Relaxed structures from a DFT study of CH3CHCH adsorbed on Si-terminated tetragonal WSi2(112)

They can include metastable forms and reference structures, such as a clean host or a free molecule. Learned potentials proposed many of the starting structures, and made any amorphous part.

A slab (C3H5Si60W24), relaxed in rev-vdW-DF2 with the first 48 atoms held:
92
Lattice="12.8777 0 0 -3.2607 9.6582 0 0 0 25" pbc="T T F"
Si 3.079 3.092 6
Si 9.518 3.092 6
Si -0.154 6.311 6
Si 6.285 6.311 6
Si 3.051 9.531 6
Si 9.49 9.531 6
Si 5.51 2.3 6.67
Si 11.949 2.3 6.67
Si 2.276 5.519 6.67
Si 8.715 5.519 6.67
Si -0.957 8.739 6.67
Si 5.482 8.739 6.67
W 1.479 1.485 7.322
W 7.918 1.485 7.322
W 4.685 4.705 7.322
W 11.124 4.705 7.322
W 1.451 7.924 7.322
W 7.89 7.924 7.322
Si 3.887 0.671 7.973
Si 10.326 0.671 7.973
Si 0.654 3.89 7.973
Si 7.093 3.89 7.973
Si 3.86 7.109 7.973
Si 10.299 7.109 7.973
Si 3.085 3.098 8.643
Si 9.524 3.098 8.643
Si -0.148 6.317 8.643
Si 6.29 6.317 8.643
Si 3.057 9.537 8.643
Si 9.496 9.537 8.643
W 5.493 2.283 9.294
W 11.932 2.283 9.294
W 2.26 5.503 9.294
W 8.699 5.503 9.294
W -0.973 8.722 9.294
W 5.465 8.722 9.294
Si 1.462 1.468 9.946
Si 7.901 1.468 9.946
Si 4.668 4.688 9.946
Si 11.107 4.688 9.946
Si 1.435 7.907 9.946
Si 7.874 7.907 9.946
Si 3.893 0.676 10.616
Si 10.332 0.676 10.616
Si 0.66 3.896 10.616
Si 7.099 3.896 10.616
Si 3.866 7.115 10.616
Si 10.304 7.115 10.616
W 3.078 3.092 11.27
W 9.515 3.096 11.262
W -0.158 6.309 11.262
W 6.274 6.318 11.314
W 3.051 9.523 11.286
W 9.494 9.527 11.273
Si 5.495 2.3 11.884
Si 11.951 2.302 11.876
Si 2.279 5.507 11.876
Si 8.709 5.523 11.888
Si -0.959 8.73 11.88
Si 5.486 8.709 11.939
Si 7.894 1.488 12.672
Si 11.108 4.68 12.72
Si 1.424 7.906 12.723
Si 1.461 1.47 12.76
Si 4.656 4.689 12.751
Si 7.865 7.924 12.8
W 3.929 0.695 13.188
W 10.357 0.729 13.164
W 0.676 3.919 13.182
W 7.138 3.889 13.167
W 3.876 7.134 13.229
W 10.33 7.139 13.171
Si 3.057 3.122 13.884
Si 9.504 3.066 13.874
Si 6.463 6.199 13.941
Si -0.22 6.323 13.875
Si 2.989 9.508 13.899
Si 9.458 9.524 13.885
Si 11.982 2.348 14.377
Si 5.468 2.435 14.397
Si 8.935 5.415 14.413
Si 2.106 5.735 14.361
Si -1.003 8.885 14.397
Si 5.284 9.232 14.475
C 5.163 6.826 15.116
H 4.816 5.963 15.712
C 5.392 8.076 15.976
H 7.556 8.032 16.219
H 4.489 8.239 16.593
C 6.645 8.091 16.839
H 6.706 9.011 17.44
H 6.654 7.23 17.528

A slab (C3H5Si60W24), relaxed in rev-vdW-DF2 with the first 48 atoms held:
92
Lattice="12.8777 0 0 -3.2607 9.6582 0 0 0 25" pbc="T T F"
Si 3.079 3.092 6
Si 9.518 3.092 6
Si -0.154 6.311 6
Si 6.285 6.311 6
Si 3.051 9.531 6
Si 9.49 9.531 6
Si 5.51 2.3 6.67
Si 11.949 2.3 6.67
Si 2.276 5.519 6.67
Si 8.715 5.519 6.67
Si -0.957 8.739 6.67
Si 5.482 8.739 6.67
W 1.479 1.485 7.322
W 7.918 1.485 7.322
W 4.685 4.705 7.322
W 11.124 4.705 7.322
W 1.451 7.924 7.322
W 7.89 7.924 7.322
Si 3.887 0.671 7.973
Si 10.326 0.671 7.973
Si 0.654 3.89 7.973
Si 7.093 3.89 7.973
Si 3.86 7.109 7.973
Si 10.299 7.109 7.973
Si 3.085 3.098 8.643
Si 9.524 3.098 8.643
Si -0.148 6.317 8.643
Si 6.29 6.317 8.643
Si 3.057 9.537 8.643
Si 9.496 9.537 8.643
W 5.493 2.283 9.294
W 11.932 2.283 9.294
W 2.26 5.503 9.294
W 8.699 5.503 9.294
W -0.973 8.722 9.294
W 5.465 8.722 9.294
Si 1.462 1.468 9.946
Si 7.901 1.468 9.946
Si 4.668 4.688 9.946
Si 11.107 4.688 9.946
Si 1.435 7.907 9.946
Si 7.874 7.907 9.946
Si 3.893 0.676 10.616
Si 10.332 0.676 10.616
Si 0.66 3.896 10.616
Si 7.099 3.896 10.616
Si 3.866 7.115 10.616
Si 10.304 7.115 10.616
W 3.076 3.09 11.271
W 9.517 3.091 11.271
W -0.148 6.306 11.262
W 6.283 6.309 11.272
W 3.052 9.529 11.27
W 9.484 9.535 11.266
Si 5.501 2.299 11.877
Si 11.941 2.301 11.876
Si 2.268 5.52 11.879
Si 8.714 5.518 11.878
Si -0.955 8.738 11.876
Si 5.478 8.738 11.878
Si 1.46 1.456 12.756
Si 7.907 1.454 12.758
Si 4.669 4.673 12.76
Si 11.101 4.685 12.788
Si 1.434 7.894 12.767
Si 7.882 7.887 12.771
W 3.916 0.703 13.183
W 10.356 0.705 13.184
W 0.679 3.921 13.178
W 7.119 3.922 13.175
W 3.892 7.141 13.178
W 10.327 7.136 13.159
Si 3.083 3.049 13.886
Si 9.505 3.069 13.878
Si -0.155 6.274 13.88
Si 6.3 6.251 13.888
Si 3.059 9.485 13.884
Si 9.494 9.481 13.882
Si 5.732 2.21 14.369
Si 12.12 2.231 14.376
Si 2.477 5.43 14.38
Si 5.707 8.629 14.374
Si -0.826 8.68 14.366
Si 8.915 5.446 14.511
C 8.828 5.456 16.374
H 10.084 7.125 16.623
H 8.213 4.688 16.864
C 9.478 6.359 17.128
C 9.45 6.428 18.62
H 10.469 6.339 19.033
H 9.066 7.406 18.956
H 8.824 5.637 19.055

A slab (C3H5Si60W24), relaxed in rev-vdW-DF2 with the first 48 atoms held:
92
Lattice="12.8777 0 0 -3.2607 9.6582 0 0 0 25" pbc="T T F"
Si 3.079 3.092 6
Si 9.518 3.092 6
Si -0.154 6.311 6
Si 6.285 6.311 6
Si 3.051 9.531 6
Si 9.49 9.531 6
Si 5.51 2.3 6.67
Si 11.949 2.3 6.67
Si 2.276 5.519 6.67
Si 8.715 5.519 6.67
Si -0.957 8.739 6.67
Si 5.482 8.739 6.67
W 1.479 1.485 7.322
W 7.918 1.485 7.322
W 4.685 4.705 7.322
W 11.124 4.705 7.322
W 1.451 7.924 7.322
W 7.89 7.924 7.322
Si 3.887 0.671 7.973
Si 10.326 0.671 7.973
Si 0.654 3.89 7.973
Si 7.093 3.89 7.973
Si 3.86 7.109 7.973
Si 10.299 7.109 7.973
Si 3.085 3.098 8.643
Si 9.524 3.098 8.643
Si -0.148 6.317 8.643
Si 6.29 6.317 8.643
Si 3.057 9.537 8.643
Si 9.496 9.537 8.643
W 5.493 2.283 9.294
W 11.932 2.283 9.294
W 2.26 5.503 9.294
W 8.699 5.503 9.294
W -0.973 8.722 9.294
W 5.465 8.722 9.294
Si 1.462 1.468 9.946
Si 7.901 1.468 9.946
Si 4.668 4.688 9.946
Si 11.107 4.688 9.946
Si 1.435 7.907 9.946
Si 7.874 7.907 9.946
Si 3.893 0.676 10.616
Si 10.332 0.676 10.616
Si 0.66 3.896 10.616
Si 7.099 3.896 10.616
Si 3.866 7.115 10.616
Si 10.304 7.115 10.616
W 3.091 3.081 11.319
W 9.519 3.084 11.261
W -0.16 6.313 11.26
W 6.279 6.313 11.273
W 3.051 9.532 11.287
W 9.487 9.534 11.275
Si 5.483 2.303 11.945
Si 11.945 2.291 11.882
Si 2.277 5.519 11.889
Si 8.713 5.522 11.875
Si -0.963 8.736 11.877
Si 5.478 8.727 11.885
Si 1.448 1.474 12.748
Si 7.94 1.461 12.668
Si 11.083 4.679 12.748
Si 1.415 7.921 12.708
Si 4.685 4.69 12.792
Si 7.875 7.9 12.757
W 3.911 0.682 13.221
W 10.354 0.704 13.188
W 0.653 3.933 13.164
W 7.149 3.921 13.163
W 3.886 7.149 13.18
W 10.323 7.127 13.174
Si 9.493 3.071 13.879
Si 2.958 3.255 13.929
Si -0.19 6.312 13.863
Si 6.29 6.273 13.885
Si 3.029 9.468 13.898
Si 9.473 9.541 13.89
Si 11.893 2.466 14.401
Si 8.785 5.534 14.385
Si 2.151 5.754 14.416
Si 5.636 8.675 14.396
Si -1.01 8.803 14.374
Si 6.015 2.101 14.476
C 3.601 1.972 15.114
H 2.74 1.643 15.727
C 4.853 2.197 15.973
H 4.884 3.199 16.44
H 5.067 0.113 16.582
C 5.031 1.117 17.036
H 5.954 1.269 17.615
H 4.18 1.127 17.739

A slab (C3H5Si60W24), relaxed in rev-vdW-DF2 with the first 48 atoms held:
92
Lattice="12.8777 0 0 -3.2607 9.6582 0 0 0 25" pbc="T T F"
Si 3.079 3.092 6
Si 9.518 3.092 6
Si -0.154 6.311 6
Si 6.285 6.311 6
Si 3.051 9.531 6
Si 9.49 9.531 6
Si 5.51 2.3 6.67
Si 11.949 2.3 6.67
Si 2.276 5.519 6.67
Si 8.715 5.519 6.67
Si -0.957 8.739 6.67
Si 5.482 8.739 6.67
W 1.479 1.485 7.322
W 7.918 1.485 7.322
W 4.685 4.705 7.322
W 11.124 4.705 7.322
W 1.451 7.924 7.322
W 7.89 7.924 7.322
Si 3.887 0.671 7.973
Si 10.326 0.671 7.973
Si 0.654 3.89 7.973
Si 7.093 3.89 7.973
Si 3.86 7.109 7.973
Si 10.299 7.109 7.973
Si 3.085 3.098 8.643
Si 9.524 3.098 8.643
Si -0.148 6.317 8.643
Si 6.29 6.317 8.643
Si 3.057 9.537 8.643
Si 9.496 9.537 8.643
W 5.493 2.283 9.294
W 11.932 2.283 9.294
W 2.26 5.503 9.294
W 8.699 5.503 9.294
W -0.973 8.722 9.294
W 5.465 8.722 9.294
Si 1.462 1.468 9.946
Si 7.901 1.468 9.946
Si 4.668 4.688 9.946
Si 11.107 4.688 9.946
Si 1.435 7.907 9.946
Si 7.874 7.907 9.946
Si 3.893 0.676 10.616
Si 10.332 0.676 10.616
Si 0.66 3.896 10.616
Si 7.099 3.896 10.616
Si 3.866 7.115 10.616
Si 10.304 7.115 10.616
W 3.079 3.09 11.27
W 9.512 3.096 11.266
W -0.157 6.309 11.271
W 6.284 6.31 11.272
W 3.05 9.528 11.271
W 9.497 9.525 11.262
Si 5.505 2.298 11.878
Si 11.95 2.299 11.875
Si 2.268 5.518 11.877
Si 8.708 5.52 11.876
Si -0.965 8.739 11.879
Si 5.481 8.738 11.878
Si 7.91 1.447 12.774
Si 1.462 1.455 12.768
Si 4.674 4.673 12.76
Si 11.105 4.674 12.757
Si 1.435 7.892 12.76
Si 7.868 7.904 12.788
W 3.92 0.701 13.178
W 10.355 0.696 13.159
W 0.683 3.922 13.183
W 7.123 3.924 13.185
W 3.886 7.141 13.174
W 10.324 7.139 13.178
Si 3.087 3.045 13.884
Si 9.521 3.042 13.882
Si -0.15 6.267 13.886
Si 6.272 6.29 13.88
Si 3.067 9.47 13.887
Si 9.491 9.492 13.88
Si 5.732 2.191 14.374
Si 12.079 2.24 14.365
Si 2.497 5.43 14.369
Si 8.886 5.451 14.375
Si -0.756 8.649 14.38
Si 5.678 8.668 14.511
C 5.57 8.691 16.372
H 10.041 0.735 16.622
H 4.966 7.914 16.861
C 6.184 9.62 17.126
C 9.389 0.049 18.616
H 8.968 1.018 18.933
H 10.402 0 19.046
H 5.521 8.902 19.051

A slab (C3H5Si60W24), relaxed in rev-vdW-DF2 with the first 48 atoms held:
92
Lattice="12.8777 0 0 -3.2607 9.6582 0 0 0 25" pbc="T T F"
Si 3.079 3.092 6
Si 9.518 3.092 6
Si -0.154 6.311 6
Si 6.285 6.311 6
Si 3.051 9.531 6
Si 9.49 9.531 6
Si 5.51 2.3 6.67
Si 11.949 2.3 6.67
Si 2.276 5.519 6.67
Si 8.715 5.519 6.67
Si -0.957 8.739 6.67
Si 5.482 8.739 6.67
W 1.479 1.485 7.322
W 7.918 1.485 7.322
W 4.685 4.705 7.322
W 11.124 4.705 7.322
W 1.451 7.924 7.322
W 7.89 7.924 7.322
Si 3.887 0.671 7.973
Si 10.326 0.671 7.973
Si 0.654 3.89 7.973
Si 7.093 3.89 7.973
Si 3.86 7.109 7.973
Si 10.299 7.109 7.973
Si 3.085 3.098 8.643
Si 9.524 3.098 8.643
Si -0.148 6.317 8.643
Si 6.29 6.317 8.643
Si 3.057 9.537 8.643
Si 9.496 9.537 8.643
W 5.493 2.283 9.294
W 11.932 2.283 9.294
W 2.26 5.503 9.294
W 8.699 5.503 9.294
W -0.973 8.722 9.294
W 5.465 8.722 9.294
Si 1.462 1.468 9.946
Si 7.901 1.468 9.946
Si 4.668 4.688 9.946
Si 11.107 4.688 9.946
Si 1.435 7.907 9.946
Si 7.874 7.907 9.946
Si 3.893 0.676 10.616
Si 10.332 0.676 10.616
Si 0.66 3.896 10.616
Si 7.099 3.896 10.616
Si 3.866 7.115 10.616
Si 10.304 7.115 10.616
W 3.085 3.086 11.262
W 9.516 3.09 11.271
W -0.16 6.315 11.266
W 6.285 6.309 11.27
W 3.048 9.529 11.27
W 9.489 9.529 11.272
Si 5.501 2.3 11.879
Si 11.947 2.299 11.877
Si 2.278 5.519 11.876
Si 8.711 5.518 11.877
Si -0.964 8.74 11.876
Si 5.473 8.738 11.877
Si 1.456 1.465 12.79
Si 7.902 1.453 12.76
Si 4.668 4.674 12.769
Si 11.116 4.667 12.774
Si 1.433 7.894 12.757
Si 7.879 7.892 12.76
W 3.912 0.7 13.178
W 10.352 0.702 13.174
W 0.683 3.916 13.159
W 7.125 3.921 13.178
W 3.888 7.141 13.183
W 10.329 7.143 13.184
Si 9.534 3.032 13.887
Si 3.079 3.054 13.88
Si -0.151 6.262 13.882
Si 6.293 6.265 13.884
Si 3.055 9.487 13.886
Si 9.478 9.509 13.879
Si 5.709 2.211 14.38
Si 8.936 5.412 14.374
Si 2.405 5.461 14.366
Si 5.702 8.65 14.368
Si -0.788 8.671 14.375
Si -0.738 2.233 14.51
C 12.046 2.249 16.372
H 0.432 3.912 16.622
H 11.425 1.486 16.861
C -0.182 3.152 17.126
C -0.216 3.226 18.617
H -0.594 4.208 18.95
H 0.8 3.13 19.034
H 12.029 2.441 19.052
